Relaxed point defects in GeSnO4 (Cmmm)

Each is one defect in a periodic cell, named by the atoms that it adds and removes. Nearby atoms may have rearranged, and its site needn't be the most stable one. Unless it was free, the lattice is the bulk crystal's, which may come from another functional.

One interstitial Sn atom (Ge13O52Sn14, charge +4), loosely relaxed in r2SCAN:
79
Lattice="-6.4284 6.5444 3.0432 3.2142 3.2722 9.1296 3.2142 9.8166 0" pbc="T T T"
O 0.046 1.255 1.452
Sn -0.001 3.321 1.514
O -0.04 5.392 1.524
O 3.138 8.653 1.488
Sn 0.044 9.854 1.531
O 0.071 7.793 1.562
O 0.007 11.929 1.579
Ge 3.178 9.914 2.91
O -1.318 3.334 3.031
O 1.339 3.423 3.024
O -4.559 6.542 2.993
Ge 0.035 6.568 3.013
O -1.345 9.768 3.006
Ge -3.201 9.86 3.041
O 1.898 6.547 3.094
O -1.824 6.7 3.111
O -5.06 9.934 3.071
O 1.325 9.863 3.097
O -1.826 13.192 3.106
Ge 0.041 13.197 3.073
O 3.255 11.137 4.351
Sn 0.008 3.377 4.53
Sn -3.322 6.614 4.55
Sn -0.146 10.034 4.533
Sn -3.267 13.121 4.547
O -0.02 5.425 4.569
O -3.267 8.66 4.567
O -3.136 11.06 4.556
O 0.036 12.014 4.578
O 0.097 14.392 4.574
O 0.233 7.884 4.782
O 2.998 8.556 4.757
O -1.94 6.675 6.032
O -1.837 13.211 6.02
O 1.308 3.164 6.079
Ge -0.189 6.447 6.082
O 1.954 6.44 6.074
Ge 1.654 8.233 6.076
Ge -3.249 9.837 6.066
O -1.377 9.863 6.094
O 1.276 10.029 6.087
Sn 3.457 10.226 6.085
O 1.926 13.096 6.089
Ge 0.04 13.216 6.081
O -1.398 16.276 6.131
O 0.246 7.894 7.342
O 3 8.558 7.418
O 3.201 4.435 7.56
O -0.02 5.436 7.605
Sn 3.379 6.424 7.625
O -3.249 8.618 7.579
O -3.184 10.985 7.636
O -0.016 12.002 7.602
Sn -3.045 12.983 7.554
Sn 3.226 13.204 7.637
O 0.098 14.358 7.604
Sn 0.065 16.394 7.597
Sn -0.142 10.009 7.663
O 3.248 11.144 7.814
O 1.918 6.57 9.071
O 5.075 9.738 9.064
Ge -3.22 9.752 9.126
O 1.337 9.867 9.087
O -1.806 13.156 9.118
O 4.566 13.231 9.13
O 1.485 16.522 9.081
Ge 0.089 6.539 9.239
O -1.349 9.758 9.19
Ge 3.212 9.896 9.218
O 1.911 13.144 9.155
Ge 0.064 13.165 9.15
O -1.113 16.291 9.165
O -0.038 11.931 10.646
O 0.094 7.803 10.672
Sn 0.073 9.869 10.67
O 0.076 14.332 10.663
Sn 0.18 16.374 10.671
O -0.046 18.414 10.655
Ge -3.217 9.812 12.129

One interstitial Sn atom (Ge13O52Sn14, charge +2), loosely relaxed in r2SCAN:
79
Lattice="-6.4284 6.5444 3.0432 3.2142 3.2722 9.1296 3.2142 9.8166 0" pbc="T T T"
Sn -0.083 9.802 1.408
O -0.011 1.202 1.542
Sn -0.008 3.247 1.549
O -0.064 7.718 1.501
O -0.054 11.884 1.451
O 0.017 5.303 1.572
Ge -0.01 13.068 2.94
O 1.382 3.275 3.034
O -1.373 9.804 2.988
O 1.287 9.774 2.973
Ge 3.149 9.826 3.034
O -1.912 13.04 3.045
O -1.33 3.251 3.064
O -4.54 6.55 3.063
O -1.874 6.532 3.083
Ge -0.028 6.548 3.063
Ge -6.363 6.572 3.116
O 1.828 6.571 3.058
O -5.123 9.744 3.081
Ge -3.246 9.765 3.098
O -0.073 14.301 4.34
O -0.002 11.858 4.447
Sn -0.038 9.795 4.491
O -3.24 11.027 4.541
O 3.213 10.989 4.531
Sn -3.32 13.106 4.524
Sn 0.078 3.279 4.55
O -0.057 5.34 4.615
Sn -3.216 6.511 4.596
Sn 3.197 6.579 4.56
O -0.072 7.739 4.586
O -3.166 8.586 4.606
O 3.232 8.608 4.582
O -3.221 15.164 4.576
Ge -0.187 13.057 5.823
O 1.637 3.458 5.912
O 1.289 9.788 6.03
Ge -3.169 9.874 6.032
O -1.3 9.89 6.047
O -1.97 13.147 6.02
O 1.861 6.537 6.079
Ge 0.032 6.62 6.089
Ge 3.092 9.694 6.094
O -1.379 16.34 6.082
O -1.948 6.329 6.222
O 2.56 12.726 6.346
Sn 1.557 14.15 7.294
Sn 4.274 12.176 7.422
O -3.085 8.726 7.544
O -3.061 11.113 7.493
O 0.007 5.388 7.612
Sn 3.161 6.485 7.643
O -0.024 7.799 7.57
O 3.224 8.51 7.588
Sn 0.027 9.888 7.599
O 2.944 10.813 7.75
O -0.097 11.905 7.733
Sn -0.238 16.613 7.687
O -0.252 14.597 8.155
Ge -3.012 10.034 9.01
Ge -0.015 6.619 9.107
O 5.03 9.868 9.071
O 4.58 13.119 9.121
O 1.731 13.176 9.083
O 1.292 16.446 9.086
O 1.845 6.552 9.155
O 1.301 9.637 9.163
Ge 3.151 9.672 9.194
O -1.275 9.762 9.157
O -1.974 12.968 9.172
Ge -0.151 13.002 9.28
O -1.493 16.753 9.301
O -0.039 7.736 10.627
Sn 0.049 16.213 10.648
Sn 0.028 9.782 10.694
O -3.144 10.988 10.676
O -0.025 11.826 10.724
O -0.099 18.4 10.716
O -0.132 14.22 10.755

O in place of one Ge atom (Ge12O53Sn13, charge +2, atomic moments summing to 1.6 μB), loosely relaxed in r2SCAN:
78
Lattice="-6.4284 6.5444 3.0432 3.2142 3.2722 9.1296 3.2142 9.8166 0" pbc="T T T"
Sn -0.028 3.349 1.517
O 0.034 5.385 1.51
O 0.02 7.778 1.54
Sn -0.006 9.832 1.515
O -0.053 11.897 1.531
O 0.134 1.265 1.784
O 3.102 8.569 1.788
O -1.35 3.297 3.044
O 1.33 3.258 3.013
O -4.488 6.337 3.014
O -1.849 6.545 3.04
O 1.879 6.57 3.046
O -5.12 9.737 3.03
Ge -3.221 9.732 3.001
O -1.342 9.797 3.034
Ge -0.003 13.1 3.042
O -1.891 13.155 3.037
Ge 0.003 6.571 3.064
O 1.356 9.839 3.051
Ge 3.22 9.828 3.214
O -3.235 8.575 4.512
O -3.242 10.985 4.488
O -0.02 11.886 4.548
Sn -0.012 3.299 4.557
O 0.019 5.356 4.567
Sn -3.219 6.514 4.55
Sn 3.209 6.578 4.57
O 0.037 7.756 4.584
Sn 0.003 9.823 4.563
O 3.229 11.046 4.649
Sn -3.199 13.023 4.575
O -0.004 14.272 4.572
O 3.244 8.636 4.689
Ge -3.216 9.79 5.963
O 1.362 3.297 6.053
O -1.89 6.545 6.077
O 1.892 6.468 6.119
Ge -0.013 6.554 6.088
O -1.348 9.802 6.056
O 1.345 9.835 6.096
O -1.877 13.066 6.095
Ge -0.004 13.071 6.08
O 1.87 13.098 6.082
O -1.347 16.319 6.097
Ge 3.218 9.889 6.156
O -3.233 8.575 7.472
O -3.229 11.038 7.46
O -0.068 5.368 7.603
Sn 3.21 6.696 7.621
O 0.025 7.745 7.606
Sn -0.003 9.804 7.588
O 3.227 11.073 7.645
O -0.012 11.865 7.592
Sn 3.19 13.133 7.603
O -0.043 14.265 7.629
Sn 0.006 16.312 7.611
O 3.261 8.693 7.65
Ge -3.221 9.812 8.815
Ge -0.007 6.536 9.125
O 1.884 6.471 9.113
O -1.373 9.797 9.085
O 1.343 9.826 9.114
O 5.117 9.906 9.136
Ge -0.015 13.02 9.107
O 1.842 13.084 9.131
O 4.488 13.304 9.12
Ge 3.221 9.899 9.166
O -1.909 12.981 9.152
O 1.314 16.438 9.158
O -1.305 16.462 9.173
O -3.202 10.897 10.527
O -0.014 18.552 10.528
O 0.052 7.725 10.618
Sn 0.023 9.777 10.634
O -0.022 11.832 10.629
O -0.058 14.214 10.643
Sn 0.003 16.207 10.674
O -3.208 9.818 11.385

O in place of one Ge atom (Ge12O53Sn13, charge -2), loosely relaxed in r2SCAN:
78
Lattice="-6.4284 6.5444 3.0432 3.2142 3.2722 9.1296 3.2142 9.8166 0" pbc="T T T"
Sn 0.02 3.344 1.501
O -0.04 5.359 1.526
Sn 0.034 9.816 1.485
O -0.006 11.91 1.534
O 0.223 1.214 1.628
O -0.013 7.733 1.552
O 3.187 8.5 1.798
O -1.34 3.237 3.007
O 1.321 3.281 3.034
O -1.937 6.531 3.029
O -5.097 9.844 3.023
O -1.332 9.82 3.012
Ge -3.21 9.856 3.017
Ge -0.024 13.092 3.039
O 1.839 6.432 3.075
Ge -0.025 6.539 3.051
Ge 3.22 9.652 3.125
O 1.34 9.878 3.056
O -1.888 13.077 3.064
O -4.612 6.567 3.163
O -6.027 7.216 3.37
O -0.05 7.745 4.538
O -3.216 8.618 4.544
Sn -0.009 9.823 4.544
O -3.219 11.018 4.544
Sn -0.04 3.22 4.554
O -0.062 5.325 4.56
Sn -3.188 6.544 4.613
O 3.19 8.547 4.636
O 3.224 10.958 4.569
O 0.02 11.891 4.558
Sn -3.24 13.11 4.583
O 0.016 14.289 4.56
O 1.297 3.214 6.015
O 1.847 6.651 6.04
Ge 0.007 6.536 6.08
O -1.858 6.551 6.107
Ge -3.213 9.81 6.057
O -1.325 9.805 6.065
O 1.335 9.804 6.069
Ge 3.216 9.767 6.115
O -1.859 12.994 6.094
Ge 0.006 13.074 6.095
O 1.877 13.067 6.104
O -1.31 16.328 6.127
O 3.173 4.578 7.237
O -3.206 8.595 7.536
O -3.215 10.979 7.533
O 0.026 5.351 7.576
Sn 3.202 6.492 7.572
O 0.001 7.747 7.619
O 3.168 8.586 7.64
Sn 0.025 9.816 7.594
O 3.198 10.988 7.601
O -0.003 11.879 7.606
Sn -3.205 13.013 7.607
Sn 3.284 13.085 7.617
O 0.007 14.292 7.574
Sn 0.01 16.363 7.634
Ge 0.001 6.527 9.123
O 1.881 6.515 9.138
Ge -3.233 9.782 9.108
O -1.315 9.821 9.072
Ge 3.201 9.83 9.132
O 5.071 9.791 9.137
Ge 0.002 13.121 9.117
O 1.837 13.079 9.116
O 4.502 13.107 9.134
O -1.853 13.182 9.103
O -1.352 16.262 9.13
O 1.36 16.253 9.119
O 1.324 9.833 9.16
O 0.044 18.361 10.399
Sn -0.093 9.847 10.65
O -0.028 7.772 10.662
O -0.044 11.902 10.658
O 0.004 14.319 10.656
Sn -0.002 16.427 10.66

O in place of one Ge atom (Ge12O53Sn13, charge -4), loosely relaxed in r2SCAN:
78
Lattice="-6.4284 6.5444 3.0432 3.2142 3.2722 9.1296 3.2142 9.8166 0" pbc="T T T"
Sn -0.019 3.192 1.536
O 0.017 5.303 1.529
Sn 0.035 9.795 1.505
O 0.017 11.885 1.547
O 0.003 7.703 1.576
O -0.023 1.284 1.832
O 3.204 8.505 1.795
O -1.868 6.517 3.04
Ge -3.23 9.835 3.028
O -1.352 9.798 3.017
Ge 3.203 9.784 3.024
O -1.371 3.374 3.082
O 1.342 3.373 3.054
O 1.854 6.416 3.097
O -4.548 6.536 3.068
Ge -0.023 6.483 3.052
O 1.291 9.804 3.095
O -5.09 9.885 3.051
O -1.891 13.049 3.069
Ge -0.02 13.1 3.06
Sn -3.29 6.533 4.534
O -3.179 11.041 4.54
Sn -0.011 3.231 4.567
O -0.029 5.309 4.598
O -0.004 7.715 4.572
O -3.216 8.639 4.553
O 3.179 8.59 4.609
Sn -0.032 9.78 4.558
O 3.239 11.001 4.635
O 0.021 11.858 4.574
Sn -3.237 13.137 4.6
O -0.01 14.254 4.612
O 1.356 3.342 6.038
Ge -3.217 9.84 6.035
O -1.887 6.524 6.052
Ge -0.007 6.511 6.082
O 1.878 6.535 6.067
O -1.318 9.784 6.082
O 1.345 9.808 6.063
Ge 3.236 9.793 6.088
O -1.848 12.977 6.112
Ge 0.021 13.05 6.099
O 1.906 13.051 6.138
O -1.315 16.32 6.131
O -3.245 8.561 7.486
O -3.144 10.974 7.533
O -0.007 5.338 7.613
Sn 3.182 6.601 7.63
O 0.016 7.719 7.562
O 3.166 8.629 7.632
Sn 0.081 9.792 7.595
O 3.205 10.983 7.595
O -0.018 11.855 7.631
Sn -3.19 13.051 7.619
O 0.016 14.26 7.584
Sn 0.017 16.318 7.602
Sn 3.333 13.073 7.653
O 2.73 4.727 8.103
O -1.257 9.573 9.006
Ge -3.181 9.655 9.02
Ge 0.002 6.542 9.148
O 5.082 9.775 9.138
Ge 0.005 13.106 9.14
O 1.837 13.092 9.123
O -1.864 13.254 9.138
O -1.332 16.224 9.115
O 1.357 16.268 9.106
O 1.825 6.772 9.201
O 1.334 9.833 9.19
Ge 3.21 9.818 9.176
O 4.489 12.901 9.183
O -2.664 11.011 10.12
O -0.062 18.319 10.366
O -0.02 11.906 10.635
O -0.083 7.73 10.675
Sn -0.136 9.818 10.679
O 0.016 14.319 10.668
Sn 0.002 16.406 10.654

O in place of one Ge atom (Ge12O53Sn13, charge -6), loosely relaxed in r2SCAN:
78
Lattice="-6.4284 6.5444 3.0432 3.2142 3.2722 9.1296 3.2142 9.8166 0" pbc="T T T"
Sn -0.045 3.165 1.527
O 0.03 5.257 1.528
Sn -0.071 9.751 1.527
O -0.068 7.642 1.597
O -0.003 11.862 1.557
O -0.119 1.244 1.794
O 1.282 3.238 3.034
O -4.529 6.634 3.016
O -5.128 9.74 3.022
Ge 3.17 9.765 3.038
Ge -3.243 9.852 3.043
O -1.391 3.373 3.071
O -1.857 6.451 3.076
Ge 0.012 6.454 3.072
O 1.876 6.486 3.149
O 1.258 9.713 3.076
O -1.357 9.816 3.093
O -1.888 13.073 3.103
Ge -0.03 13.079 3.063
Sn -3.331 6.527 4.541
Sn -0.063 3.166 4.564
O 0.007 5.275 4.614
O -0.049 7.712 4.578
O -3.208 8.627 4.552
O 3.167 8.57 4.61
Sn 0.01 9.777 4.596
O 3.107 10.934 4.612
O -3.265 11.022 4.551
O 0.063 11.862 4.58
O -0.012 14.261 4.609
Sn -3.235 13.116 4.658
O -3.087 15.033 4.852
O 1.336 2.996 5.926
O -1.895 6.535 6.023
Ge -0.012 6.526 6.081
O 1.858 6.651 6.055
Ge 3.231 9.721 6.13
Ge -3.262 9.771 6.075
O 1.315 9.78 6.141
O -1.333 9.857 6.08
O -1.805 12.937 6.134
Ge 0.078 13.083 6.127
O -1.331 16.403 6.145
O 1.941 13.05 6.174
O -3.367 10.972 7.433
O -3.141 8.59 7.509
O 0.086 14.341 7.531
O 2.27 4.435 7.594
O -0.12 5.361 7.605
Sn 3.174 6.28 7.581
O -0.018 7.727 7.585
Sn -0.018 9.818 7.643
O 3.225 10.965 7.618
Sn 0.032 16.406 7.606
O 3.172 8.541 7.676
O -0.022 11.897 7.667
Sn -3.051 12.978 7.734
Sn 3.595 13.149 7.669
Ge -0.022 6.541 9.145
O 1.836 6.604 9.143
O -1.258 9.469 9.12
Ge 3.218 9.779 9.138
O 1.859 13.149 9.092
Ge 0.018 13.201 9.149
O -1.736 13.725 9.144
O -1.326 16.358 9.126
O 1.338 9.812 9.173
O 5.094 9.787 9.179
O 1.34 16.282 9.15
Ge -3.23 9.982 9.304
O 4.48 12.72 9.33
O -2.268 11.559 9.396
O 0.015 18.416 10.469
O -0.023 7.713 10.682
Sn -0.042 9.832 10.683
O 0.069 11.951 10.65
Sn -0.011 16.486 10.684
O 0.089 14.38 10.752

O in place of one Ge atom (Ge12O53Sn13, charge +1, atomic moments summing to 0.7 μB), loosely relaxed in r2SCAN:
78
Lattice="-6.4284 6.5444 3.0432 3.2142 3.2722 9.1296 3.2142 9.8166 0" pbc="T T T"
Sn -0.023 3.347 1.53
O 0.041 5.373 1.497
O 0.019 7.765 1.544
Sn -0.033 9.832 1.506
O -0.058 11.905 1.546
O 0.051 1.273 1.775
O 3.205 8.563 1.784
O 1.334 3.285 3.025
O -4.437 6.468 3.038
O -1.811 6.539 3.042
O -5.12 9.735 3.039
Ge -3.226 9.739 3.003
O -1.348 9.797 3.035
O 1.351 9.825 3.04
Ge -0.009 13.107 3.044
O -1.896 13.16 3.045
O -1.354 3.314 3.05
O 1.877 6.53 3.054
Ge 0.014 6.56 3.063
Ge 3.211 9.826 3.189
Sn -3.201 6.512 4.539
O -3.221 8.592 4.526
O -3.24 10.997 4.488
O -0.012 11.879 4.548
Sn -0.019 3.298 4.564
O 0.019 5.352 4.584
Sn 3.211 6.575 4.566
O 0.052 7.751 4.591
Sn 0.003 9.816 4.556
O 3.218 11.044 4.641
Sn -3.216 13.037 4.577
O -0.001 14.264 4.587
O 3.241 8.629 4.678
O 1.354 3.288 6.047
Ge -3.214 9.804 5.965
O -1.887 6.544 6.08
Ge -0.007 6.548 6.094
O 1.898 6.47 6.119
O -1.343 9.805 6.056
O 1.341 9.827 6.092
Ge 3.214 9.877 6.146
O -1.88 13.063 6.089
Ge 0 13.067 6.079
O 1.876 13.094 6.104
O -1.354 16.347 6.083
O -3.229 8.58 7.471
O -3.214 11.038 7.47
O -0.052 5.366 7.608
Sn 3.209 6.67 7.629
O 0.028 7.743 7.609
O 3.253 8.675 7.644
Sn 0.002 9.805 7.595
O 3.208 11.054 7.632
O -0.028 11.867 7.586
Sn 3.213 13.122 7.63
O -0.062 14.272 7.617
Sn -0.003 16.318 7.601
Ge -3.217 9.81 8.823
Ge -0.007 6.534 9.135
O 1.883 6.467 9.125
O -1.36 9.797 9.08
O 1.341 9.827 9.125
O 5.113 9.91 9.131
Ge -0.023 13.03 9.106
O 1.807 13.099 9.121
O 1.311 16.426 9.146
Ge 3.217 9.894 9.163
O -1.91 12.996 9.152
O 4.449 13.173 9.159
O -1.31 16.451 9.164
O -3.202 10.9 10.486
O -0.01 18.544 10.487
O 0.037 7.732 10.618
O -0.016 11.852 10.625
O -0.066 14.234 10.65
Sn 0.018 9.789 10.655
Sn 0.006 16.235 10.672
O -3.195 9.816 11.345

O in place of one Ge atom (Ge12O53Sn13, charge -1, atomic moments summing to 0.9 μB), loosely relaxed in r2SCAN:
78
Lattice="-6.4284 6.5444 3.0432 3.2142 3.2722 9.1296 3.2142 9.8166 0" pbc="T T T"
O 0.22 1.184 1.49
Sn 0.011 3.357 1.501
O -0.036 5.37 1.523
Sn 0.037 9.826 1.479
O -0.014 11.919 1.532
O -0.016 7.743 1.564
O 3.192 8.492 1.819
O -1.338 3.222 3.005
O 1.319 3.242 3.02
O -1.942 6.54 3.032
O -5.1 9.816 3.024
Ge -3.205 9.842 3.018
O -1.325 9.827 3.011
Ge -0.025 13.095 3.038
O 1.841 6.43 3.077
Ge -0.021 6.544 3.058
O -4.607 6.618 3.138
O 1.35 9.891 3.053
O -1.893 13.098 3.062
Ge 3.218 9.632 3.154
O -6.058 7.034 3.336
Sn -0.03 3.229 4.548
O -0.028 7.745 4.549
O -3.206 8.613 4.543
Sn -0.002 9.826 4.547
O -3.228 11.014 4.542
O -0.066 5.326 4.557
Sn -3.189 6.543 4.617
O 3.227 10.962 4.567
O 0.014 11.896 4.555
Sn -3.238 13.104 4.59
O 0.011 14.293 4.559
O 3.193 8.543 4.663
O 1.303 3.248 6.027
O -1.863 6.549 6.113
Ge 0.002 6.534 6.085
O 1.861 6.573 6.058
Ge -3.212 9.799 6.051
O -1.329 9.812 6.063
O 1.338 9.811 6.073
Ge 3.216 9.797 6.122
O -1.86 12.99 6.097
Ge 0.004 13.07 6.094
O 1.878 13.071 6.1
O -1.323 16.344 6.124
O 3.204 4.58 7.285
O -3.21 8.585 7.53
O 0.01 5.356 7.583
Sn 3.202 6.574 7.587
O 0.016 7.749 7.612
O 3.182 8.617 7.643
Sn 0.017 9.82 7.59
O -3.224 10.968 7.559
O 3.203 11.007 7.603
O 0 11.88 7.606
Sn -3.207 13.014 7.6
Sn 3.264 13.094 7.627
O -0.01 14.287 7.583
Sn 0.003 16.35 7.636
Ge -0.005 6.532 9.122
O 1.88 6.522 9.133
Ge -3.232 9.738 9.081
O -1.32 9.825 9.077
O 1.337 9.84 9.14
O 5.077 9.811 9.14
Ge 3.21 9.863 9.142
O -1.868 13.13 9.116
Ge 0 13.111 9.123
O 1.83 13.088 9.123
O 4.495 13.116 9.127
O -1.352 16.286 9.136
O 1.353 16.286 9.123
O 0.04 18.383 10.42
Sn -0.054 9.841 10.625
O -0.019 7.776 10.661
O -0.036 11.895 10.66
O -0.013 14.317 10.66
Sn -0.004 16.431 10.655

O in place of one Ge atom (Ge12O53Sn13, charge -3, atomic moments summing to 0.9 μB), loosely relaxed in r2SCAN:
78
Lattice="-6.4284 6.5444 3.0432 3.2142 3.2722 9.1296 3.2142 9.8166 0" pbc="T T T"
O 0.031 0.965 0.505
Sn -0.009 3.373 1.509
O 0.013 5.372 1.508
O 0.013 7.734 1.534
Sn 0.026 9.802 1.484
O 0.024 11.884 1.539
O -0.06 1.324 1.847
O -1.354 3.346 3.043
O 1.323 3.304 3.027
O -4.463 6.462 3.044
O -1.826 6.527 3.033
Ge -3.217 9.838 3.019
O -1.339 9.812 3.011
O -5.095 9.863 3.044
O -1.879 13.064 3.044
Ge -0.021 13.102 3.034
Ge 0.004 6.548 3.056
O 1.86 6.457 3.067
Ge 3.21 9.658 3.131
O 1.312 9.794 3.072
Sn -3.237 6.525 4.532
O -3.214 8.629 4.545
O -3.206 11.035 4.538
O 0.026 11.872 4.55
Sn -0.023 3.222 4.556
O 0.002 5.32 4.577
O -0.013 7.745 4.563
O 3.196 8.543 4.638
Sn -0.018 9.811 4.55
O 3.197 10.957 4.587
Sn -3.217 13.139 4.576
O 0.002 14.256 4.589
O -3.207 15.066 4.835
O 1.304 3.219 6.019
Ge -3.215 9.815 6.047
O -1.877 6.529 6.055
Ge 0.003 6.529 6.073
O 1.86 6.636 6.062
O -1.325 9.811 6.069
O 1.335 9.791 6.079
Ge 3.221 9.756 6.117
O -1.86 12.984 6.1
Ge 0.006 13.066 6.09
O 1.883 13.059 6.104
O -1.324 16.374 6.109
O -3.203 8.6 7.524
O -3.209 10.977 7.534
O 0.029 5.341 7.574
Sn 3.22 6.458 7.59
O -0.019 7.735 7.599
O 3.197 8.575 7.636
Sn 0.026 9.806 7.603
O 3.203 10.978 7.59
O 0.005 11.873 7.6
Sn -3.209 13.01 7.614
Sn 3.277 13.073 7.615
O 0.002 14.289 7.566
Sn 0.013 16.367 7.603
Ge 0.004 6.519 9.118
O 1.877 6.569 9.124
Ge -3.209 9.774 9.117
O -1.294 9.802 9.072
Ge 3.225 9.83 9.126
O 5.095 9.803 9.126
O 4.474 13.038 9.125
Ge 0.001 13.113 9.119
O 1.83 13.09 9.109
O -1.851 13.175 9.105
O -1.347 16.248 9.105
O 1.364 16.231 9.096
O 1.346 9.822 9.152
O -3.227 11.1 10.292
O 0.018 18.327 10.366
O 0 7.725 10.616
O -0.026 11.911 10.641
Sn 0.004 16.412 10.632
Sn -0.05 9.821 10.664
O 0.002 14.32 10.658

O in place of one Ge atom (Ge12O53Sn13, charge -5, atomic moments summing to 0.9 μB), loosely relaxed in r2SCAN:
78
Lattice="-6.4284 6.5444 3.0432 3.2142 3.2722 9.1296 3.2142 9.8166 0" pbc="T T T"
Sn -0.034 3.202 1.531
O 0.051 5.288 1.532
Sn -0.015 9.763 1.513
O 0.042 11.875 1.527
O -0.063 7.66 1.604
O -0.069 1.288 1.822
O -1.891 6.478 3.041
Ge -0.032 6.466 3.05
O -5.119 9.791 3.032
Ge -3.249 9.843 3.024
O -1.36 9.831 3.041
Ge 3.201 9.799 3.033
O 1.33 3.341 3.057
O -1.374 3.385 3.083
O 1.864 6.447 3.107
O -4.564 6.569 3.06
O 1.286 9.76 3.082
O -1.887 13.044 3.075
Ge -0.017 13.097 3.057
Sn -3.311 6.528 4.53
O -3.207 8.641 4.548
O -3.222 11.039 4.536
Sn -0.031 3.208 4.58
O -0.034 5.301 4.59
O -0.03 7.715 4.559
O 3.197 8.596 4.605
Sn -0.017 9.779 4.56
O 3.214 10.981 4.635
O 0.061 11.859 4.57
Sn -3.232 13.137 4.615
O -0.004 14.255 4.616
O -3.119 15.047 4.865
O 1.394 3.32 5.973
O 1.867 6.55 6.03
O -1.899 6.55 6.028
Ge -3.223 9.833 6.04
Ge -0.015 6.52 6.064
O -1.312 9.81 6.075
O 1.351 9.788 6.062
Ge 3.249 9.753 6.12
O -1.814 12.951 6.102
Ge 0.071 13.058 6.109
O -1.31 16.388 6.143
O 1.952 13.058 6.177
O 0.018 7.726 7.535
O -3.209 8.593 7.503
O -3.134 10.997 7.504
O -0.145 5.367 7.6
Sn 3.145 6.361 7.614
O 3.186 8.556 7.633
Sn 0.092 9.799 7.592
O 3.224 10.97 7.581
O -0.002 11.865 7.643
Sn -3.146 13.071 7.622
O 0.024 14.291 7.566
Sn 0.04 16.354 7.602
Sn 3.567 13.156 7.688
O 2.136 4.699 8.152
O -1.223 9.47 9
Ge -3.124 9.748 9.048
Ge 0.004 6.569 9.142
Ge 3.214 9.797 9.146
Ge 0.028 13.145 9.133
O 1.871 13.144 9.095
O -1.832 13.331 9.132
O -1.312 16.253 9.111
O 1.355 16.31 9.129
O 1.824 6.863 9.202
O 1.337 9.828 9.187
O 5.093 9.771 9.151
O 4.468 12.566 9.29
O -2.538 11.117 10.031
O -0.068 18.378 10.382
O 0.04 11.928 10.628
O -0.094 7.734 10.695
Sn -0.15 9.844 10.672
O 0.024 14.345 10.684
Sn -0.005 16.455 10.661

O in place of one Sn atom (Ge13O53Sn12, charge +2), loosely relaxed in r2SCAN:
78
Lattice="-6.4284 6.5444 3.0432 3.2142 3.2722 9.1296 3.2142 9.8166 0" pbc="T T T"
O -0.071 1.204 1.509
Sn -0.014 3.293 1.523
O 0.009 5.353 1.497
O 0.014 7.765 1.492
O 3.128 8.611 1.503
Sn -0.107 9.833 1.511
O -0.011 11.903 1.51
O 1.35 3.268 3.03
O 1.875 6.535 3.019
Ge 0 6.557 3.03
O 1.249 9.837 3.025
Ge 3.059 9.814 2.995
O -1.886 13.093 3.014
Ge -0.007 13.093 3.023
O -1.337 3.256 3.05
O -1.807 6.563 3.135
O -5.098 9.824 3.057
Ge -3.233 9.8 3.057
O -1.369 9.834 3.07
O -4.539 6.524 3.362
O 3.241 8.624 4.48
O 3.273 10.997 4.475
Sn -3.219 13.074 4.533
Sn 0.028 3.271 4.558
O 0.072 5.337 4.554
O -3.818 6.455 4.554
O 0.085 7.756 4.562
O -3.202 8.644 4.584
Sn -0.026 9.812 4.589
O -3.212 11.013 4.575
O -0.02 11.9 4.559
O 0.025 14.252 4.557
O -1.341 16.331 5.781
O -1.806 6.559 5.977
Ge 3.256 9.814 6.039
O 1.369 3.264 6.098
Ge 0.004 6.546 6.076
O 1.887 6.532 6.087
Ge -3.202 9.8 6.101
O -1.326 9.833 6.119
O 1.362 9.838 6.076
O -1.889 13.094 6.063
Ge -0.014 13.089 6.087
O 1.873 13.055 6.051
Sn 0.135 16.36 7.482
O 0.002 5.343 7.603
Sn 3.219 6.552 7.612
O 0.023 7.76 7.615
O -3.201 8.599 7.598
O 3.247 8.62 7.565
Sn 0.014 9.826 7.647
O -3.178 10.997 7.634
O 3.26 11.018 7.56
O -0.02 11.895 7.607
Sn -3.223 13.071 7.588
Sn 3.178 13.087 7.579
O -0.019 14.308 7.557
O -1.288 16.36 9.008
Ge 0.006 6.559 9.125
O 1.87 6.557 9.126
O 1.377 9.839 9.131
Ge 3.237 9.828 9.095
O 5.096 9.809 9.093
O -1.889 13.091 9.118
Ge -0.035 13.09 9.122
O 1.822 13.082 9.095
O 4.452 13.106 9.129
O 1.36 16.376 9.108
Ge -3.168 9.806 9.163
O -1.287 9.804 9.229
Ge 6.257 13.088 9.152
O -0.007 14.274 10.638
Sn -0.011 16.347 10.597
O 0.002 7.773 10.681
O -3.158 11.003 10.728
O -0.03 11.867 10.689
O 0.031 18.441 10.712
Sn 0.141 9.821 10.753
